Relaxed structures from a DFT study of the reaction Cl* + H* → HCl(g) (recombinative desorption) at two bonded surface atoms (Al-Cl and N-H) on otherwise clean AlN(10-10)

They can include metastable forms and reference structures, such as a clean host or a free molecule. Learned potentials proposed many of the starting structures, and made any amorphous part.

A slab (Al48ClH17N48), relaxed in r2SCAN+rVV10 with the first 48 atoms held:
114
Lattice="12.4152 0 0 0 9.9456 0 0 0 22.5" pbc="T T F"
H 0 4.48 6
H 3.104 4.48 6
H 6.208 4.48 6
H 9.311 4.48 6
H 0 9.453 6
H 3.104 9.453 6
H 6.208 9.453 6
H 9.311 9.453 6
H 0 2.213 6.542
H 3.104 2.213 6.542
H 6.208 2.213 6.542
H 9.311 2.213 6.542
H 0 7.186 6.542
H 3.104 7.186 6.542
H 6.208 7.186 6.542
H 9.311 7.186 6.542
Al 0 0 7.501
Al 3.104 0 7.501
Al 6.208 0 7.501
Al 9.311 0 7.501
N 0 1.898 7.501
N 3.104 1.898 7.501
N 6.208 1.898 7.501
N 9.311 1.898 7.501
Al 0 4.973 7.501
Al 3.104 4.973 7.501
Al 6.208 4.973 7.501
Al 9.311 4.973 7.501
N 0 6.871 7.501
N 3.104 6.871 7.501
N 6.208 6.871 7.501
N 9.311 6.871 7.501
Al 1.552 2.486 8.397
Al 4.656 2.486 8.397
Al 7.76 2.486 8.397
Al 10.863 2.486 8.397
N 1.552 4.385 8.397
N 4.656 4.385 8.397
N 7.76 4.385 8.397
N 10.863 4.385 8.397
Al 1.552 7.459 8.397
Al 4.656 7.459 8.397
Al 7.76 7.459 8.397
Al 10.863 7.459 8.397
N 1.552 9.357 8.397
N 4.656 9.357 8.397
N 7.76 9.357 8.397
N 10.863 9.357 8.397
N 1.557 1.882 10.181
N 4.656 1.874 10.171
N 7.754 1.882 10.181
N 10.863 1.878 10.183
Al 1.551 4.932 10.195
Al 4.656 4.941 10.186
Al 7.76 4.932 10.195
Al 10.863 4.935 10.2
N 1.553 6.843 10.179
N 4.656 6.849 10.179
N 7.759 6.843 10.179
N 10.863 6.846 10.179
Al 1.549 9.918 10.194
Al 4.656 9.915 10.194
Al 7.762 9.918 10.194
Al 10.863 9.912 10.197
Al 0 7.455 11.048
Al 3.1 7.464 11.039
Al 6.211 7.464 11.039
Al 9.312 7.454 11.048
Al 0.005 2.48 11.054
Al 3.12 2.467 11.07
Al 6.191 2.467 11.07
Al 9.307 2.48 11.055
N 0.003 4.366 11.093
N 3.117 4.362 11.088
N 6.194 4.361 11.088
N 9.308 4.366 11.093
N 0 9.339 11.085
N 3.1 9.343 11.078
N 6.212 9.343 11.078
N 9.312 9.339 11.085
N 0.005 1.855 12.891
N 3.119 1.872 12.88
N 6.192 1.872 12.88
N 9.306 1.855 12.891
Al 3.06 4.922 12.904
Al 6.251 4.922 12.904
N 0.002 6.821 12.884
N 3.105 6.814 12.879
N 6.206 6.814 12.879
N 9.309 6.821 12.884
Al 3.098 9.919 12.947
Al 6.214 9.919 12.948
Al 0 4.919 12.968
Al 9.311 4.919 12.967
Al -0.001 9.899 12.958
Al 9.312 9.899 12.958
Al 1.568 2.577 13.548
Al 7.743 2.578 13.548
Al 10.863 2.588 13.535
Al 1.553 7.569 13.526
Al 4.656 7.593 13.482
Al 7.758 7.568 13.525
Al 10.863 7.562 13.528
N 1.558 4.336 13.734
N 4.656 4.336 13.715
N 7.753 4.336 13.733
N 10.863 4.338 13.732
N 1.554 9.315 13.715
N 4.656 9.324 13.675
N 7.757 9.315 13.715
N 10.863 9.311 13.722
Al 4.656 2.429 13.803
H 4.656 4.591 14.704
Cl 4.656 2.051 15.912
